Relaxed point defects in BaSrCs2Si2Te6 (C2)

Each is one defect in a periodic cell, named by the atoms that it adds and removes. Nearby atoms may have rearranged, and its site needn't be the most stable one. Unless it was free, the lattice is the bulk crystal's, which may come from another functional.

Ba in place of one Si atom (Ba5Cs8Si7Sr4Te24, charge -4), loosely relaxed in r2SCAN:
48
Lattice="-6.9254 -6.8869 9.5959 -6.9254 6.8869 9.5959 -9.2292 -6.8869 -9.5943" pbc="T T T"
Ba -9.334 -6.927 -7.771
Cs -10.777 -4.404 -4.567
Te -9.142 -6.763 -2.125
Te -13.422 -9.264 -1.959
Te -13.621 -4.652 -2.019
Te -9.177 -2.119 -1.96
Si -12.027 -6.89 -1.793
Sr -8.033 -4.622 -0.055
Ba -16.126 -9.29 0.016
Sr -16.092 -4.597 0.039
Ba -12.246 -2.352 0.011
Ba -3.998 -2.295 0.245
Si -12.014 -6.901 0.699
Si -8.174 0.014 1.248
Te -10.845 -8.915 1.816
Te -14.341 -6.873 1.762
Te -10.72 -4.951 1.821
Te -7.068 -2.133 1.998
Te -10.58 0.09 2.006
Te -14.525 -11.185 2.366
Te -14.715 -2.779 2.35
Te -3.303 0.092 2.57
Cs -9.658 -2.384 4.721
Cs -13.218 -4.755 4.841
Cs -5.565 -4.343 4.829
Cs -9.659 2.553 4.766
Cs -13.316 -8.971 4.857
Cs -17.644 -2.373 5.042
Te -8.467 -4.852 7.387
Te -20.682 -6.797 7.457
Te -16.31 -4.92 7.585
Te -8.518 0.097 7.599
Te -8.231 4.793 7.602
Te -11.972 -2.152 7.698
Te -12.135 2.057 7.681
Te -12.59 -6.82 7.897
Si -6.999 -6.783 8.315
Si -15.05 -6.891 8.495
Si -10.885 0.007 8.457
Ba -14.973 -2.269 9.484
Sr -19.137 -4.554 9.645
Sr -10.971 -4.648 9.811
Si -10.91 -0.004 10.823
Te -13.887 -4.815 11.636
Te -13.314 0.098 11.585
Te -9.828 -2.13 11.662
Te -9.582 1.952 11.707
Cs -12.527 -2.429 14.446

Ba in place of one Si atom (Ba5Cs8Si7Sr4Te24, charge -1, atomic moments summing to 0.4 μB), loosely relaxed in r2SCAN:
48
Lattice="-6.9254 -6.8869 9.5959 -6.9254 6.8869 9.5959 -9.2292 -6.8869 -9.5943" pbc="T T T"
Ba -9.418 -6.911 -8.369
Cs -10.64 -4.3 -4.829
Te -9.702 -6.758 -2.095
Te -13.433 -4.921 -2.051
Te -13.185 -9.008 -1.992
Te -9.216 -2.133 -2.005
Si -12.075 -6.876 -1.218
Sr -8.072 -4.618 -0.064
Ba -16.086 -9.196 0.006
Ba -12.162 -2.354 -0.01
Sr -16.033 -4.661 0.101
Ba -4.097 -2.309 0.151
Si -12.011 -6.879 1.144
Si -8.227 0.013 1.182
Te -10.764 -8.916 1.946
Te -7.124 -2.131 1.931
Te -14.384 -6.876 1.969
Te -10.689 -4.886 1.951
Te -10.617 0.075 1.981
Te -14.572 -11.268 2.206
Te -14.702 -2.629 2.203
Te -3.233 0.031 2.506
Cs -5.465 -4.159 4.678
Cs -9.621 -2.333 4.739
Cs -17.525 -2.51 4.794
Cs -9.678 2.489 4.779
Cs -13.361 -9.136 4.899
Cs -13.328 -4.609 4.902
Te -20.566 -6.739 7.308
Te -8.349 -4.861 7.462
Te -16.376 -4.919 7.571
Te -8.519 0.147 7.594
Te -12.259 1.962 7.613
Te -8.054 4.725 7.587
Te -11.947 -2.193 7.692
Te -12.642 -6.786 7.768
Si -15.081 -6.895 8.433
Si -10.9 -0.007 8.427
Ba -14.96 -2.271 9.438
Sr -19.047 -4.492 9.699
Sr -11.07 -4.684 9.857
Si -10.918 -0.003 10.78
Te -13.962 -4.809 11.593
Te -9.784 -2.113 11.576
Te -13.319 0.093 11.569
Te -9.586 1.966 11.618
Cs -12.42 -2.583 14.297
Si -13.793 0.04 17.303

Ba in place of one Te atom (Ba5Cs8Si8Sr4Te23, charge +2), relaxed in r2SCAN:
48
Lattice="-6.9254 -6.8869 9.5959 -6.9254 6.8869 9.5959 -9.2292 -6.8869 -9.5943" pbc="T T T"
Si -9.117 -6.873 -8.32
Cs -10.882 -4.094 -4.843
Te -13.33 -8.894 -2.058
Te -9.689 -6.829 -2.147
Te -9.16 -2.124 -2.067
Te -13.341 -4.748 -1.961
Si -12.12 -6.833 -1.273
Sr -8.029 -4.561 -0.113
Ba -16.162 -9.191 0.026
Sr -16.068 -4.607 0.015
Ba -3.993 -2.262 -0.005
Ba -11.895 -2.227 0.029
Si -12.003 -6.876 1.088
Si -8.406 -0.048 1.291
Te -6.952 -2.149 1.834
Te -10.883 -8.996 1.885
Te -14.405 -6.808 1.872
Te -10.685 -4.912 1.945
Te -2.268 0.109 2.064
Te -14.65 -11.797 2.173
Te -14.848 -2.058 2.192
Cs -5.496 -4.445 4.682
Cs -17.81 -2.714 4.732
Cs -9.274 2.54 4.673
Cs -13.44 -9.033 4.766
Cs -13.497 -4.668 4.783
Cs -9.226 -2.553 4.76
Ba -14.067 -0.021 5.12
Te -12.081 -2.057 7.33
Te -12.207 2.019 7.335
Te -8.484 0.092 7.511
Te -12.604 -6.807 7.643
Te -16.323 -4.949 7.561
Te -20.561 -6.777 7.65
Te -8.129 -4.929 7.67
Te -7.91 4.768 7.728
Si -10.89 0.02 8.233
Si -15.002 -6.923 8.54
Sr -19.015 -4.423 9.425
Sr -10.961 -4.684 9.549
Ba -14.921 -2.412 9.529
Si -10.997 0.003 10.598
Te -9.927 -2.134 11.378
Te -13.366 0.115 11.407
Te -13.703 -4.974 11.494
Te -9.635 1.934 11.455
Cs -12.455 -2.356 14.283
Si -13.708 -0.003 18.09

Ba in place of one Te atom (Ba5Cs8Si8Sr4Te23, charge +4), relaxed in r2SCAN:
48
Lattice="-6.9254 -6.8869 9.5959 -6.9254 6.8869 9.5959 -9.2292 -6.8869 -9.5943" pbc="T T T"
Si -9.142 -6.873 -8.303
Cs -10.999 -4.212 -4.91
Te -9.736 -6.816 -2.158
Te -13.374 -8.93 -2.052
Te -13.504 -4.899 -2.063
Te -9.346 -2.145 -2.071
Si -12.169 -6.873 -1.275
Sr -8.062 -4.601 -0.157
Ba -12.206 -2.481 -0.041
Ba -3.853 -2.39 -0.035
Ba -16.186 -9.143 0.067
Sr -16.12 -4.671 0.067
Si -7.134 -0.043 0.656
Si -12.008 -6.882 1.092
Te -6.837 -2.185 1.826
Te -10.899 -9.003 1.917
Te -14.387 -6.791 1.923
Te -10.669 -4.919 1.943
Te -2.33 0.103 1.969
Te -14.718 -11.79 2.22
Te -14.922 -2.069 2.244
Cs -17.916 -2.578 4.675
Cs -13.517 -9.056 4.773
Cs -13.445 -4.676 4.805
Cs -5.408 -4.508 4.773
Cs -9.223 2.736 4.827
Cs -9.17 -2.621 4.861
Ba -14.086 -0.039 5.119
Te -12.108 -2.056 7.347
Te -12.247 2.023 7.332
Te -8.532 0.113 7.523
Te -16.43 -4.842 7.552
Te -20.511 -6.767 7.704
Te -8.063 -4.927 7.675
Te -7.806 4.749 7.759
Te -12.702 -6.862 7.858
Si -15.314 -6.9 8.316
Si -10.926 0.03 8.258
Sr -10.849 -4.583 9.5
Sr -19.161 -4.37 9.494
Ba -14.953 -2.306 9.541
Si -11.035 0.018 10.623
Te -9.955 -2.108 11.402
Te -13.405 0.165 11.448
Te -13.547 -4.891 11.52
Te -9.647 1.904 11.525
Cs -12.352 -2.184 14.364
Si -13.662 0.002 18.121

Ba in place of one Te atom (Ba5Cs8Si8Sr4Te23, charge -2), relaxed in r2SCAN:
48
Lattice="-6.9254 -6.8869 9.5959 -6.9254 6.8869 9.5959 -9.2292 -6.8869 -9.5943" pbc="T T T"
Cs -10.92 -4.165 -4.909
Te -9.704 -6.779 -2.164
Te -13.447 -5.02 -2.059
Te -9.026 -2.119 -2.098
Te -13.101 -9.221 -1.906
Si -12.098 -7.009 -1.242
Sr -7.971 -4.565 -0.099
Ba -11.882 -2.415 -0.118
Ba -4.042 -2.085 -0.085
Ba -16.105 -9.224 -0.034
Si -11.993 -6.967 1.137
Si -8.218 0.081 1.146
Te -14.466 -6.703 1.823
Si -16.101 -0.24 1.789
Te -10.859 -9.14 1.938
Te -10.625 -4.978 1.889
Te -6.928 -2.114 1.872
Te -2.534 0.241 1.963
Te -14.941 -11.547 2.19
Te -11.783 -0.655 2.721
Cs -9.422 1.933 4.308
Cs -13.483 -4.303 4.523
Cs -17.875 -2.341 4.575
Cs -13.419 -8.985 4.667
Cs -5.486 -4.536 4.834
Cs -9.383 -2.716 4.759
Ba -14.06 0.189 4.846
Te -12.496 -6.601 7.352
Te -12.242 -2.019 7.398
Te -12.231 2.118 7.357
Te -16.371 -4.956 7.532
Te -8.568 0.017 7.478
Te -8.104 -4.902 7.701
Te -20.62 -6.869 7.824
Te -7.959 4.765 7.787
Si -10.986 0.047 8.206
Si -14.849 -6.827 8.381
Sr -10.875 -4.499 9.403
Sr -7.002 2.172 9.416
Ba -15.027 -2.406 9.494
Sr -18.99 -4.958 9.978
Si -11.007 0.058 10.589
Te -13.494 -4.874 11.385
Te -9.867 -2.02 11.428
Te -13.394 0.091 11.432
Te -9.702 2.082 11.405
Cs -12.587 -2.413 14.34
Si -13.759 -0.065 18.508

Ba in place of one Te atom (Ba5Cs8Si8Sr4Te23, charge +3, atomic moments summing to 0.4 μB), relaxed in r2SCAN:
48
Lattice="-6.9254 -6.8869 9.5959 -6.9254 6.8869 9.5959 -9.2292 -6.8869 -9.5943" pbc="T T T"
Si -9.129 -6.87 -8.313
Cs -10.899 -4.119 -4.869
Te -9.708 -6.834 -2.154
Te -13.371 -8.892 -2.084
Te -13.406 -4.81 -2.024
Te -9.177 -2.122 -2.036
Si -12.143 -6.851 -1.287
Sr -8.048 -4.6 -0.127
Ba -16.185 -9.164 0.048
Sr -16.102 -4.629 0.024
Ba -12.028 -2.359 -0.038
Ba -3.972 -2.271 -0.024
Si -12.014 -6.884 1.076
Si -7.917 -0.042 1.151
Te -10.901 -9.011 1.874
Te -14.406 -6.799 1.874
Te -10.687 -4.924 1.936
Te -6.923 -2.205 1.912
Te -2.292 0.118 2.039
Te -14.666 -11.797 2.179
Te -14.869 -2.056 2.197
Cs -13.477 -9.054 4.733
Cs -13.512 -4.637 4.747
Cs -5.443 -4.492 4.744
Cs -17.833 -2.672 4.708
Cs -9.266 2.688 4.792
Cs -9.237 -2.671 4.863
Ba -14.074 -0.023 5.112
Te -12.112 -2.052 7.343
Te -12.236 2.027 7.346
Te -8.52 0.089 7.507
Te -12.576 -6.801 7.584
Te -16.325 -4.932 7.597
Te -20.553 -6.791 7.669
Te -8.093 -4.924 7.681
Te -7.896 4.768 7.747
Si -10.918 0.025 8.247
Si -14.978 -6.912 8.396
Sr -19.095 -4.385 9.405
Sr -10.915 -4.657 9.502
Ba -14.931 -2.371 9.548
Si -11.023 0.01 10.611
Te -9.962 -2.132 11.384
Te -13.39 0.135 11.439
Te -9.661 1.94 11.464
Te -13.597 -4.924 11.58
Cs -12.409 -2.276 14.341
Si -13.699 -0.006 18.108

Ba in place of one Te atom (Ba5Cs8Si8Sr4Te23, charge -1, atomic moments summing to 0.3 μB), relaxed in r2SCAN:
48
Lattice="-6.9254 -6.8869 9.5959 -6.9254 6.8869 9.5959 -9.2292 -6.8869 -9.5943" pbc="T T T"
Cs -10.948 -4.112 -4.882
Te -9.693 -6.785 -2.168
Te -9.022 -2.115 -2.101
Te -13.441 -5.015 -2.048
Te -13.097 -9.235 -1.896
Si -12.096 -7.014 -1.269
Sr -7.967 -4.564 -0.11
Ba -11.855 -2.4 -0.119
Ba -4.071 -2.073 -0.066
Ba -16.09 -9.237 -0.035
Si -11.991 -6.96 1.097
Si -8.239 0.086 1.148
Si -16.095 -0.209 1.699
Te -14.433 -6.72 1.828
Te -10.882 -9.093 1.946
Te -10.634 -5 1.887
Te -6.963 -2.115 1.871
Te -2.508 0.245 1.978
Te -14.971 -11.577 2.217
Te -11.807 -0.658 2.731
Cs -9.433 1.931 4.299
Cs -13.485 -4.299 4.541
Cs -17.882 -2.368 4.589
Cs -13.425 -8.989 4.683
Cs -5.477 -4.521 4.814
Cs -9.392 -2.725 4.754
Ba -14.037 0.198 4.905
Te -12.507 -6.6 7.361
Te -12.225 -2.007 7.394
Te -12.203 2.115 7.359
Te -16.39 -4.961 7.54
Te -8.563 -0.008 7.46
Te -8.1 -4.939 7.692
Te -20.628 -6.852 7.815
Te -7.951 4.764 7.825
Si -10.971 0.047 8.216
Si -14.86 -6.823 8.391
Sr -10.89 -4.502 9.416
Sr -6.996 2.129 9.404
Ba -15.024 -2.408 9.493
Sr -18.977 -4.959 9.987
Si -10.991 0.054 10.592
Te -13.507 -4.875 11.389
Te -9.854 -2.022 11.418
Te -13.368 0.1 11.425
Te -9.696 2.072 11.403
Cs -12.605 -2.407 14.332
Si -13.759 -0.041 18.453

Sr in place of one Cs atom (Ba4Cs7Si8Sr5Te24, charge +1), relaxed in r2SCAN:
48
Lattice="-6.9254 -6.8869 9.5959 -6.9254 6.8869 9.5959 -9.2292 -6.8869 -9.5943" pbc="T T T"
Si -9.264 -6.915 -8.255
Cs -10.672 -4.109 -4.801
Te -13.113 -9.049 -2.277
Te -9.699 -6.85 -2.281
Te -13.436 -4.91 -2.028
Te -9.281 -2.048 -1.974
Si -12.077 -6.912 -1.344
Sr -8.046 -4.591 -0.141
Sr -16.149 -4.647 0.102
Ba -12.174 -2.357 0.101
Ba -4.054 -2.304 0.064
Si -12.04 -6.969 1.033
Si -8.134 0.041 1.137
Te -10.992 -9.101 1.851
Te -14.414 -6.868 1.894
Te -10.701 -5.005 1.874
Te -7.04 -2.112 1.897
Te -14.838 -11.793 2.021
Te -10.521 0.13 1.965
Te -15.154 -2.163 2.28
Te -2.412 0.029 2.277
Cs -13.522 -9.305 4.811
Cs -13.401 -4.476 4.796
Cs -5.635 -4.472 4.795
Cs -9.516 -2.365 4.797
Sr -17.594 -2.085 4.801
Cs -9.519 2.55 4.795
Te -16.345 -4.825 7.447
Te -8.515 0.137 7.623
Te -12.213 2.01 7.573
Te -20.78 -6.868 7.696
Te -12.615 -6.765 7.661
Te -8.342 -5.006 7.715
Te -11.995 -2.116 7.692
Te -8.041 4.672 7.74
Si -15.042 -6.819 8.368
Si -10.902 0.038 8.452
Sr -19.043 -4.647 9.493
Ba -6.866 -2.358 9.484
Ba -14.983 -2.304 9.524
Sr -10.991 -4.591 9.734
Si -10.92 0.067 10.816
Te -13.346 0.12 11.525
Te -13.749 -4.874 11.616
Te -9.751 -2.047 11.56
Te -9.621 2.063 11.736
Cs -12.441 -2.415 14.376
Si -13.923 -0.081 18.154

Sr in place of one Si atom (Ba4Cs8Si7Sr5Te24, charge +2), loosely relaxed in r2SCAN:
48
Lattice="-6.9254 -6.8869 9.5959 -6.9254 6.8869 9.5959 -9.2292 -6.8869 -9.5943" pbc="T T T"
Cs -10.605 -4.238 -4.884
Te -13.466 -4.886 -2.262
Te -9.727 -6.812 -2.171
Te -9.144 -2.086 -2.096
Te -13.321 -8.919 -1.93
Si -12.103 -6.795 -1.324
Ba -11.989 -2.458 -0.269
Sr -8.006 -4.606 -0.191
Ba -4.149 -2.436 0.262
Si -11.907 -6.635 1.03
Si -8.263 -0.053 1.263
Te -1.768 0.001 1.36
Te -10.554 -4.747 1.891
Te -10.751 0.054 1.932
Te -10.969 -8.729 2.001
Te -14.339 -6.306 1.965
Te -14.673 -3.525 2.029
Te -7.161 -2.184 2.027
Sr -14.753 -0.209 2.03
Te -14.507 -10.962 2.404
Cs -9.747 -2.338 4.749
Cs -9.72 2.389 4.704
Cs -5.626 -4.366 4.938
Cs -17.597 -2.76 4.884
Cs -13.129 -9.025 5.105
Cs -13.118 -4.631 5.219
Te -8.532 4.817 7.418
Te -8.601 -4.803 7.498
Te -8.602 -0.102 7.49
Te -12.186 1.989 7.595
Te -16.319 -4.87 7.708
Te -12.184 -2.1 7.721
Te -12.622 -6.839 7.983
Te -21.31 -6.839 8.382
Si -10.949 -0.033 8.433
Si -15.08 -6.895 8.521
Si -7.726 -6.883 8.558
Sr -7.136 2.273 9.093
Ba -7.048 -2.432 9.625
Sr -19.059 -4.35 9.731
Ba -15.03 -2.221 9.668
Sr -11.108 -4.565 9.759
Si -10.927 0.007 10.785
Te -9.911 -2.138 11.643
Te -13.313 0.246 11.568
Te -9.448 1.882 11.579
Te -13.899 -4.93 11.695
Cs -12.606 -2.339 14.375

Sr in place of one Si atom (Ba4Cs8Si7Sr5Te24, charge -2), loosely relaxed in r2SCAN:
48
Lattice="-6.9254 -6.8869 9.5959 -6.9254 6.8869 9.5959 -9.2292 -6.8869 -9.5943" pbc="T T T"
Sr -9.273 -6.89 -7.919
Cs -10.682 -4.226 -4.812
Te -9.705 -6.77 -2.107
Te -13.422 -4.91 -2.076
Te -13.202 -9.012 -2.007
Te -9.199 -2.12 -1.986
Si -12.084 -6.88 -1.242
Sr -8.07 -4.599 -0.053
Sr -16.105 -4.612 -0.018
Ba -12.213 -2.298 -0.03
Ba -3.955 -2.262 0.092
Si -12.058 -6.883 1.117
Si -8.133 0.007 1.191
Te -10.833 -8.939 1.912
Te -14.447 -6.877 1.885
Te -10.732 -4.884 1.918
Te -7.017 -2.136 1.93
Te -10.534 0.078 1.974
Te -14.561 -11.225 2.225
Te -14.761 -2.678 2.182
Te -3.091 0.08 2.422
Cs -9.598 -2.381 4.731
Cs -5.522 -4.305 4.755
Cs -17.596 -2.575 4.792
Cs -9.619 2.502 4.76
Cs -13.355 -9.093 4.887
Cs -13.345 -4.623 4.872
Te -20.625 -6.74 7.429
Te -8.367 -4.865 7.363
Te -8.085 4.712 7.494
Te -16.325 -4.917 7.57
Te -12.044 -2.149 7.628
Te -8.564 0.094 7.572
Te -12.266 2.003 7.599
Te -12.607 -6.805 7.724
Si -15.029 -6.893 8.439
Si -10.95 -0.001 8.39
Ba -6.903 -2.406 9.529
Ba -14.979 -2.295 9.488
Sr -19.085 -4.568 9.637
Sr -10.942 -4.677 9.702
Si -10.949 -0.002 10.745
Te -9.823 -2.113 11.536
Te -13.838 -4.826 11.58
Te -13.346 0.096 11.551
Te -9.614 1.953 11.597
Cs -12.412 -2.435 14.36
Si -13.876 0.047 17.887

Sr in place of one Si atom (Ba4Cs8Si7Sr5Te24, charge -4), loosely relaxed in r2SCAN:
48
Lattice="-6.9254 -6.8869 9.5959 -6.9254 6.8869 9.5959 -9.2292 -6.8869 -9.5943" pbc="T T T"
Sr -9.257 -6.884 -7.886
Cs -10.736 -4.422 -4.565
Te -9.166 -6.767 -2.043
Te -13.605 -4.659 -1.998
Te -13.417 -9.264 -1.923
Te -9.18 -2.118 -1.933
Si -12.021 -6.892 -1.782
Ba -16.141 -9.292 0.016
Sr -16.121 -4.582 0.007
Sr -8.021 -4.609 -0.009
Ba -12.238 -2.353 0.031
Ba -3.96 -2.263 0.202
Si -12.025 -6.897 0.705
Si -8.131 0.012 1.25
Te -14.369 -6.845 1.744
Te -10.876 -8.926 1.82
Te -10.741 -4.944 1.837
Te -7.007 -2.118 2.02
Te -10.54 0.07 2.014
Te -14.811 -2.682 2.302
Te -14.577 -11.234 2.367
Te -3.075 0.114 2.474
Cs -9.628 -2.407 4.729
Cs -9.656 2.517 4.745
Cs -13.32 -4.704 4.839
Cs -13.343 -8.983 4.869
Cs -5.541 -4.385 4.853
Cs -17.631 -2.331 5.04
Te -8.467 -4.856 7.381
Te -8.264 4.742 7.476
Te -20.752 -6.816 7.582
Te -16.326 -4.921 7.607
Te -8.533 0.082 7.598
Te -11.991 -2.142 7.688
Te -12.147 2.06 7.678
Te -12.595 -6.792 7.809
Si -7.118 -6.858 8.331
Si -15.033 -6.887 8.493
Si -10.902 0.01 8.46
Ba -14.966 -2.289 9.531
Sr -19.145 -4.574 9.674
Sr -10.941 -4.642 9.772
Si -10.907 -0.001 10.827
Te -13.304 0.095 11.616
Te -13.821 -4.836 11.657
Te -9.821 -2.128 11.659
Te -9.588 1.967 11.698
Cs -12.468 -2.414 14.452

Sr in place of one Si atom (Ba4Cs8Si7Sr5Te24, charge +1, atomic moments summing to 0.6 μB), loosely relaxed in r2SCAN:
48
Lattice="-6.9254 -6.8869 9.5959 -6.9254 6.8869 9.5959 -9.2292 -6.8869 -9.5943" pbc="T T T"
Cs -10.58 -4.195 -4.854
Te -9.72 -6.81 -2.154
Te -13.449 -4.932 -2.2
Te -13.258 -8.992 -1.993
Te -9.167 -2.119 -2.015
Si -12.092 -6.866 -1.288
Sr -8.065 -4.634 -0.099
Ba -12.082 -2.496 -0.119
Ba -4.146 -2.418 0.186
Si -11.993 -6.798 1.079
Si -8.23 -0.035 1.263
Te -1.87 0.101 1.288
Te -14.397 -6.645 1.927
Te -10.652 -4.864 1.941
Te -10.697 0.055 1.942
Te -10.824 -8.827 1.981
Te -7.112 -2.167 2.026
Sr -14.889 -0.101 1.973
Te -14.714 -3.223 2.149
Te -14.501 -10.876 2.392
Cs -9.713 -2.327 4.724
Cs -9.75 2.424 4.722
Cs -17.512 -2.732 4.832
Cs -5.583 -4.402 4.9
Cs -13.166 -8.916 5.06
Cs -13.144 -4.648 5.103
Te -8.605 -4.792 7.427
Te -8.603 0.018 7.524
Te -8.429 4.764 7.474
Te -12.271 1.995 7.598
Te -16.354 -4.909 7.678
Te -12.139 -2.087 7.663
Te -12.632 -6.798 7.955
Te -21.304 -6.763 8.339
Si -10.966 0.006 8.425
Si -15.083 -6.901 8.52
Si -7.723 -6.85 8.519
Sr -7.021 2.254 9.319
Ba -6.986 -2.385 9.582
Ba -14.993 -2.265 9.582
Sr -11.09 -4.523 9.71
Sr -19.044 -4.37 9.744
Si -10.958 0.006 10.783
Te -9.877 -2.12 11.611
Te -13.344 0.169 11.586
Te -9.541 1.917 11.601
Te -13.86 -4.915 11.691
Cs -12.564 -2.394 14.398

Sr in place of one Si atom (Ba4Cs8Si7Sr5Te24, charge -1, atomic moments summing to 0.4 μB), relaxed in r2SCAN:
48
Lattice="-6.9254 -6.8869 9.5959 -6.9254 6.8869 9.5959 -9.2292 -6.8869 -9.5943" pbc="T T T"
Sr -9.297 -6.901 -8.289
Cs -10.631 -4.295 -4.832
Te -9.704 -6.762 -2.081
Te -13.431 -4.921 -2.053
Te -13.191 -9.014 -1.986
Te -9.214 -2.125 -1.987
Si -12.079 -6.88 -1.217
Sr -8.069 -4.61 -0.052
Ba -16.101 -9.218 -0.001
Ba -12.167 -2.359 0.006
Sr -16.06 -4.651 0.076
Ba -4.052 -2.285 0.133
Si -12.027 -6.881 1.144
Si -8.186 0.007 1.184
Te -10.784 -8.922 1.946
Te -7.07 -2.128 1.944
Te -14.407 -6.866 1.954
Te -10.704 -4.891 1.959
Te -10.582 0.073 1.971
Te -14.599 -11.31 2.192
Te -14.76 -2.587 2.161
Te -3.02 0.06 2.386
Cs -5.469 -4.219 4.705
Cs -9.613 -2.35 4.732
Cs -17.539 -2.497 4.784
Cs -9.669 2.477 4.76
Cs -13.383 -9.144 4.89
Cs -13.389 -4.57 4.87
Te -20.648 -6.747 7.428
Te -8.368 -4.859 7.451
Te -16.382 -4.916 7.578
Te -8.528 0.132 7.59
Te -12.258 1.979 7.615
Te -8.085 4.698 7.55
Te -12.637 -6.789 7.75
Te -11.985 -2.169 7.669
Si -15.069 -6.886 8.433
Si -10.913 -0.002 8.417
Ba -14.966 -2.284 9.46
Sr -19.051 -4.504 9.705
Sr -11.034 -4.671 9.808
Si -10.929 0 10.771
Te -13.905 -4.827 11.598
Te -9.797 -2.11 11.565
Te -13.329 0.092 11.567
Te -9.605 1.972 11.611
Cs -12.405 -2.545 14.315
Si -13.881 0.019 17.441

Sr in place of one Te atom (Ba4Cs8Si8Sr5Te23, charge +2), relaxed in r2SCAN:
48
Lattice="-6.9254 -6.8869 9.5959 -6.9254 6.8869 9.5959 -9.2292 -6.8869 -9.5943" pbc="T T T"
Si -9.114 -6.869 -8.266
Cs -10.884 -4.117 -4.86
Te -9.651 -6.85 -2.198
Te -13.345 -8.859 -2.072
Te -9.162 -2.138 -2.1
Te -13.289 -4.699 -1.929
Si -12.09 -6.816 -1.298
Sr -8.041 -4.585 -0.154
Sr -16.045 -4.584 0.029
Ba -4.023 -2.288 -0.009
Ba -16.159 -9.17 0.065
Ba -11.829 -2.174 0.094
Si -11.969 -6.871 1.067
Si -8.422 -0.071 1.267
Te -6.989 -2.182 1.825
Te -10.87 -9.001 1.863
Te -14.371 -6.79 1.858
Te -10.655 -4.919 1.944
Te -2.286 0.081 2.061
Te -14.646 -11.81 2.262
Te -14.805 -2.005 2.296
Cs -13.428 -9.022 4.746
Cs -5.483 -4.458 4.687
Cs -17.799 -2.722 4.737
Cs -9.294 2.529 4.66
Cs -13.492 -4.662 4.782
Cs -9.218 -2.575 4.788
Sr -14.067 0.001 5.17
Te -12.14 -2.005 7.246
Te -12.256 2 7.26
Te -8.495 0.105 7.518
Te -12.607 -6.817 7.639
Te -16.339 -4.962 7.563
Te -20.561 -6.794 7.682
Te -8.099 -4.913 7.71
Te -7.915 4.784 7.759
Si -10.916 0.031 8.198
Si -15.012 -6.941 8.52
Sr -19.036 -4.404 9.416
Sr -10.966 -4.708 9.545
Ba -14.914 -2.425 9.51
Si -11.021 0.003 10.569
Te -9.964 -2.142 11.349
Te -13.382 0.118 11.397
Te -9.641 1.918 11.437
Te -13.722 -4.999 11.485
Cs -12.463 -2.368 14.296
Si -13.699 -0.001 18.141

Sr in place of one Te atom (Ba4Cs8Si8Sr5Te23, charge +4), relaxed in r2SCAN:
48
Lattice="-6.9254 -6.8869 9.5959 -6.9254 6.8869 9.5959 -9.2292 -6.8869 -9.5943" pbc="T T T"
Si -9.145 -6.87 -8.252
Cs -11.014 -4.233 -4.927
Te -9.696 -6.824 -2.208
Te -9.395 -2.132 -2.07
Te -13.36 -8.939 -2.029
Te -13.477 -4.9 -2.05
Si -12.133 -6.88 -1.287
Sr -8.069 -4.593 -0.198
Ba -3.86 -2.411 -0.078
Ba -12.225 -2.481 0.006
Ba -16.181 -9.147 0.093
Sr -16.108 -4.681 0.083
Si -7.135 -0.048 0.643
Si -11.962 -6.885 1.083
Te -6.828 -2.196 1.802
Te -10.864 -8.999 1.938
Te -14.348 -6.792 1.902
Te -10.637 -4.92 1.941
Te -2.353 0.094 1.947
Te -14.72 -11.813 2.326
Te -14.899 -2.026 2.348
Cs -17.931 -2.566 4.672
Cs -13.539 -9.05 4.774
Cs -13.467 -4.674 4.806
Cs -5.394 -4.513 4.78
Cs -9.2 2.726 4.828
Cs -9.163 -2.628 4.856
Sr -14.094 -0.025 5.159
Te -12.287 1.991 7.242
Te -12.159 -2.016 7.26
Te -8.539 0.106 7.528
Te -16.457 -4.84 7.566
Te -20.494 -6.755 7.746
Te -8.036 -4.929 7.692
Te -12.726 -6.875 7.846
Te -7.767 4.747 7.793
Si -10.949 0.03 8.219
Si -15.346 -6.9 8.323
Sr -10.857 -4.592 9.459
Sr -19.166 -4.361 9.548
Ba -14.944 -2.305 9.522
Si -11.063 0.024 10.589
Te -9.989 -2.11 11.359
Te -13.425 0.186 11.429
Te -13.538 -4.892 11.499
Te -9.658 1.896 11.504
Cs -12.335 -2.152 14.373
Si -13.64 0.007 18.169

Sr in place of one Te atom (Ba4Cs8Si8Sr5Te23, charge -2), loosely relaxed in r2SCAN:
48
Lattice="-6.9254 -6.8869 9.5959 -6.9254 6.8869 9.5959 -9.2292 -6.8869 -9.5943" pbc="T T T"
Si -9.172 -6.893 -8.425
Cs -10.612 -4.307 -4.793
Te -13.643 -4.829 -2.229
Te -9.001 -2.118 -2.108
Te -13.377 -8.815 -2.049
Te -9.797 -6.737 -1.968
Si -12.224 -6.684 -1.122
Ba -12.021 -2.349 -0.452
Sr -16.161 -4.58 0.043
Sr -8.099 -4.575 -0.007
Ba -4.12 -2.27 0.05
Ba -16.107 -9.114 0.157
Si -11.961 -6.845 1.24
Si -8.396 0.015 1.356
Te -14.764 -11.761 1.938
Te -10.885 -4.519 1.924
Te -14.839 -2.079 1.902
Te -14.485 -6.681 1.991
Te -7.009 -2.134 1.956
Te -2.312 0.084 2.002
Sr -12.05 0.215 2.755
Cs -13.198 -9.062 4.707
Cs -5.53 -4.239 4.71
Cs -13.523 -4.339 4.81
Cs -17.529 -2.395 4.832
Cs -9.408 -2.605 4.917
Cs -8.901 2.261 5.049
Te -20.799 -6.83 7.335
Te -16.274 -4.881 7.515
Te -12.232 2.006 7.555
Te -12.566 -6.7 7.677
Te -8.208 -4.839 7.687
Te -12.242 -2.103 7.736
Te -8.123 4.803 7.657
Te -8.619 -0.023 7.779
Si -11.054 -0.012 8.49
Si -14.981 -6.86 8.563
Sr -19.165 -4.567 9.107
Sr -10.973 -4.542 9.659
Ba -15.33 -2.375 9.859
Si -11.024 0.037 10.851
Te -13.601 -4.971 11.575
Te -9.846 -2.097 11.631
Te -13.459 0.122 11.607
Te -9.685 2.074 11.629
Te -17.82 -3.722 11.821
Cs -12.514 -2.427 14.234
Si -13.862 0.002 17.997
